Relaxed structures: Ima2 Ca2Al2O5(010) on P-31m SrSb2O6(10-11)

1 cell of Ca2Al2O5(010) on 2 of SrSb2O6(10-11), with [001] along [1-210]; the film is strained by +1.4% and −2.1% in the plane and +0.8% along its normal. The learned potential PET-MAD placed the film on the substrate, for up to three pairs of terminations. DFT then relaxed up to 6 Å on each side of the interface, with the rest of the substrate held and the rest of the film rigid, and the same atoms of each slab alone.

The interface (28 Al, 28 Ca, 142 O, 24 Sb and 12 Sr atoms), relaxed in r2SCAN+rVV10:
234
Lattice="5.2861 0 0 0 14.0786 0 0 0 53.76" pbc="T T F"
O 4.782 0.345 7.327
O 3.729 3.114 7.289
O 2.139 7.385 7.327
O 1.086 10.154 7.289
Sb 5.244 2.027 7.982
O 0.985 3.767 8.018
Sb 2.601 9.067 7.982
O 3.628 10.806 8.018
Sr 0.146 6.207 8.345
Sr 2.789 13.246 8.345
O 1.722 1.429 8.714
O 4.365 8.469 8.714
Sb 2.661 3.19 8.94
Sb 0.018 10.229 8.94
O 3.3 5.043 9.381
O 0.657 12.082 9.381
O 4.269 2.214 9.673
O 1.625 9.253 9.673
O 0.986 6.155 10.699
O 3.629 13.195 10.699
O 1.959 3.378 10.809
O 4.602 10.417 10.809
Sb 2.644 5.191 11.267
Sb 0.001 12.23 11.267
O 3.63 6.897 11.583
O 0.987 13.937 11.583
Sr 0.02 2.183 11.912
Sr 2.663 9.222 11.912
O 4.29 4.482 12.154
O 1.647 11.521 12.154
Sb 0 6.186 12.441
Sb 2.643 13.225 12.441
O 3.294 0.98 12.88
O 0.651 8.02 12.88
O 1.647 5.215 13.01
O 4.29 12.254 13.01
O 0.996 2.102 14.191
O 3.639 9.142 14.191
O 4.636 6.337 14.321
O 1.992 13.377 14.321
Sb 2.643 1.131 14.76
Sb 0 8.171 14.76
O 3.639 2.835 15.047
O 0.996 9.874 15.047
Sr 2.643 5.147 15.339
Sr 0 12.187 15.339
O 4.29 0.42 15.631
O 1.647 7.459 15.631
Sb 0 2.124 15.919
Sb 2.643 9.163 15.919
O 0.651 3.957 16.358
O 3.294 10.997 16.358
O 1.647 1.153 16.487
O 4.29 8.192 16.487
O 3.639 5.08 17.669
O 0.996 12.119 17.669
O 4.636 2.275 17.798
O 1.992 9.314 17.798
Sb 0 4.108 18.237
Sb 2.643 11.148 18.237
O 0.996 5.812 18.525
O 3.639 12.852 18.525
Sr 2.643 1.085 18.817
Sr 0 8.124 18.817
O 1.647 3.397 19.109
O 4.29 10.437 19.109
Sb 2.643 5.101 19.396
Sb 0 12.14 19.396
O 3.294 6.934 19.836
O 0.651 13.974 19.836
O 4.29 4.13 19.965
O 1.647 11.169 19.965
O 3.639 1.017 21.146
O 0.996 8.057 21.146
O 1.992 5.252 21.276
O 4.636 12.291 21.276
Sb 0 0.046 21.715
Sb 2.643 7.086 21.715
O 0.995 1.744 22.014
O 3.625 8.798 22.008
Sr 0.084 4.084 22.337
Sr 2.646 11.12 22.327
O 4.281 6.388 22.595
O 1.637 13.418 22.616
Sb 2.652 1.044 22.867
Sb 5.27 8.093 22.875
O 3.35 2.89 23.146
O 0.592 9.937 23.323
O 4.28 0.029 23.424
O 1.628 7.128 23.434
O 1.342 4.224 24.602
O 2.134 1.279 24.766
O 4.584 8.225 24.773
O 3.602 11.035 24.751
Sb 2.954 3.103 25.067
Sb 5.26 10.051 25.215
O 3.97 4.793 25.325
O 0.97 11.722 25.567
O 4.675 2.383 25.705
Sr 2.578 6.829 25.666
Sr 5.272 14.028 25.751
O 1.599 9.255 26.034
Sb 0.302 4.128 26.309
Sb 2.599 11.043 26.486
O 2.131 3.305 26.803
O 0.533 5.964 26.95
O 4.318 10.038 27.024
O 3.196 12.839 27.009
O 0.146 3.278 28.076
Ca 0.029 8.041 28.068
O 0.634 13.629 28.152
O 1.9 10.718 28.262
Al 2.357 13.742 28.407
O 2.724 7.861 28.513
O 2.624 1.422 28.644
Al 1.974 3.107 28.74
O 2.622 4.795 28.917
Ca 4.99 11.791 29.103
Ca 4.88 1.301 29.244
Al 2.577 9.479 29.329
Al 2.279 6.404 29.461
Ca 4.807 4.577 29.654
O 0.571 6.672 29.835
O 3.173 13.14 29.836
O 4.002 9.876 30.256
O 1.187 2.99 30.419
O 1.37 9.596 30.564
O 3.884 2.894 30.697
O 3.259 6.467 30.949
Ca 2.518 1.201 31.368
Al 5.001 6.611 31.406
O 0.154 11.881 31.431
O 0.132 0.811 31.46
Ca 2.579 11.559 31.551
Al 0.008 9.96 31.797
Al 5.242 2.666 31.886
Ca 2.527 4.327 31.961
O 0.105 5.056 32.077
Ca 2.627 8.427 32.095
O 5.199 8.085 32.215
Al 5.017 13.388 32.234
O 3.292 13.445 32.642
O 3.906 10.169 33.101
O 1.31 2.712 33.165
O 1.287 10.105 33.225
O 3.985 2.729 33.255
O 0.609 13.46 33.792
Al 2.363 13.46 34.145
O 2.701 4.877 34.241
O 2.701 7.962 34.238
Ca 5.223 4.407 34.416
Ca 5.222 8.433 34.417
Al 2.618 2.901 34.557
Al 2.618 9.94 34.555
Ca 5.223 1.395 34.696
Ca 5.223 11.446 34.696
O 2.7 0.923 34.874
O 2.703 11.918 34.872
Al 2.363 6.42 34.968
O 0.609 6.421 35.321
O 1.292 3.061 35.9
O 3.935 3.062 35.931
O 1.291 9.78 35.899
O 3.933 9.779 35.931
O 3.252 6.42 36.509
Al 5.006 6.42 36.862
O 0.058 0.923 36.956
O 0.059 11.917 36.959
Ca 2.579 1.394 37.135
Ca 2.58 11.447 37.133
Al 5.261 2.901 37.273
Al 5.261 9.941 37.275
Ca 2.58 4.406 37.414
Ca 2.58 8.434 37.414
O 0.06 4.878 37.59
O 0.057 7.962 37.592
Al 5.006 13.46 37.686
O 3.252 13.46 38.038
O 1.29 2.74 38.649
O 3.934 2.741 38.616
O 1.292 10.101 38.648
O 3.934 10.1 38.617
O 0.609 13.46 39.227
Al 2.363 13.46 39.58
O 2.701 4.877 39.676
O 2.701 7.962 39.673
Ca 5.223 4.407 39.851
Ca 5.222 8.433 39.852
Al 2.618 2.901 39.992
Al 2.618 9.94 39.99
Ca 5.223 1.395 40.131
Ca 5.223 11.446 40.131
O 2.7 0.923 40.309
O 2.703 11.918 40.307
Al 2.363 6.42 40.403
O 0.609 6.421 40.756
O 1.278 3.067 41.291
O 1.278 9.774 41.29
O 3.921 3.065 41.397
O 3.921 9.774 41.398
O 3.259 6.421 41.956
Al 5.023 6.42 42.317
O 0.031 0.905 42.367
O 0.029 11.934 42.371
Ca 2.607 1.343 42.537
Ca 2.606 11.5 42.535
Al 5.268 2.903 42.699
Al 5.269 9.935 42.698
Ca 2.592 4.398 42.876
Ca 2.593 8.442 42.878
O 0.089 4.877 43.049
O 0.087 7.965 43.049
Al 5.039 13.461 43.152
O 3.293 13.461 43.529
O 1.323 2.66 43.902
O 1.323 10.181 43.901
O 3.944 2.743 44.169
O 3.944 10.093 44.173
O 0.681 13.462 44.706
Al 2.448 13.462 45.105
O 2.828 4.881 45.236
O 2.83 7.947 45.231
Al 2.397 2.73 45.321
Al 2.398 10.117 45.319
Ca 5.17 4.502 45.371
Ca 5.171 8.338 45.371
Ca 5.175 1.364 45.612
Ca 5.176 11.479 45.605
Al 2.216 6.416 45.737
O 2.837 0.951 45.785
O 2.838 11.892 45.781
O 0.58 6.419 46.152
O 1.077 2.964 46.467
O 1.08 9.878 46.465

The strained slab of Ima2 Ca2Al2O5(010) alone (28 Al, 28 Ca and 70 O atoms), relaxed in r2SCAN+rVV10:
126
Lattice="5.2861 0 0 0 14.0786 0 0 0 32" pbc="T T F"
O 0.653 2.99 6.787
O 1.114 10.097 6.842
O 0.575 13.603 7.051
O 2.762 7.88 7.408
O 2.668 4.805 7.489
Ca 5.073 8.451 7.541
Al 2.179 13.827 7.465
O 2.696 1.374 7.714
Al 2.084 3.102 7.785
Ca 4.91 4.506 7.846
Ca 4.969 1.367 7.906
Al 2.319 9.546 7.945
Ca 5.131 11.702 7.866
Al 2.322 6.374 8.173
O 3.062 12.662 8.303
O 0.579 6.511 8.564
O 3.849 9.916 8.818
O 3.934 3.087 9.319
O 1.282 3.17 9.366
O 1.305 9.619 9.395
O 3.24 6.42 9.71
Al 4.989 6.483 10.138
O 0.116 0.896 10.199
O 0.115 11.89 10.239
Ca 2.637 11.54 10.262
Ca 2.587 1.45 10.386
Al 5.254 2.902 10.602
Al 0.054 9.991 10.651
Ca 2.6 4.446 10.751
Ca 2.665 8.408 10.789
O 0.056 4.998 10.949
O 5.164 8.03 10.904
Al 5.035 13.456 10.973
O 3.28 13.482 11.353
O 3.914 10.157 11.842
O 3.945 2.742 11.948
O 1.29 2.749 11.98
O 1.29 10.099 12.015
O 0.616 13.477 12.543
Al 2.37 13.478 12.896
O 2.708 4.895 12.993
O 2.708 7.98 12.989
Ca 5.23 4.425 13.167
Ca 5.229 8.451 13.169
Al 2.625 2.919 13.308
Al 2.625 9.958 13.307
Ca 5.23 1.413 13.447
Ca 5.23 11.463 13.447
O 2.707 0.941 13.626
O 2.71 11.935 13.623
Al 2.37 6.438 13.72
O 0.616 6.438 14.072
O 1.298 3.079 14.651
O 3.942 3.079 14.682
O 1.298 9.798 14.65
O 3.94 9.797 14.683
O 3.259 6.438 15.261
Al 5.013 6.438 15.614
O 0.065 0.94 15.707
O 0.066 11.934 15.71
Ca 2.586 1.412 15.886
Ca 2.587 11.465 15.885
Al 5.268 2.918 16.024
Al 5.268 9.958 16.026
Ca 2.587 4.424 16.165
Ca 2.587 8.452 16.165
O 0.067 4.896 16.341
O 0.064 7.98 16.343
Al 5.013 13.477 16.437
O 3.259 13.478 16.79
O 1.297 2.758 17.4
O 3.941 2.758 17.368
O 1.299 10.119 17.399
O 3.941 10.118 17.368
O 0.616 13.477 17.978
Al 2.37 13.478 18.331
O 2.708 4.895 18.428
O 2.708 7.98 18.425
Ca 5.23 4.425 18.602
Ca 5.229 8.451 18.604
Al 2.625 2.919 18.744
Al 2.625 9.958 18.742
Ca 5.23 1.413 18.883
Ca 5.23 11.463 18.883
O 2.707 0.941 19.061
O 2.71 11.935 19.059
Al 2.37 6.438 19.155
O 0.616 6.438 19.507
O 1.285 3.084 20.043
O 1.285 9.792 20.042
O 3.929 3.083 20.148
O 3.928 9.792 20.149
O 3.266 6.439 20.708
O 0.038 0.923 21.119
Al 5.03 6.438 21.068
O 0.036 11.952 21.123
Ca 2.614 1.361 21.288
Ca 2.613 11.518 21.287
Al 5.276 9.953 21.449
Al 5.275 2.921 21.45
Ca 2.599 4.416 21.627
Ca 2.6 8.459 21.629
O 0.096 4.895 21.8
O 0.095 7.983 21.8
Al 5.046 13.478 21.903
O 3.3 13.479 22.28
O 1.33 2.678 22.654
O 1.33 10.198 22.652
O 3.951 2.761 22.921
O 3.951 10.11 22.924
O 0.688 13.48 23.457
Al 2.455 13.48 23.856
O 2.835 4.899 23.988
O 2.837 7.964 23.982
Al 2.404 2.748 24.072
Ca 5.176 4.519 24.122
Ca 5.178 8.356 24.123
Al 2.405 10.134 24.07
Ca 5.182 1.381 24.364
Ca 5.183 11.497 24.356
O 2.844 0.969 24.537
Al 2.223 6.434 24.488
O 2.845 11.91 24.533
O 0.588 6.436 24.904
O 1.084 2.982 25.218
O 1.087 9.896 25.217
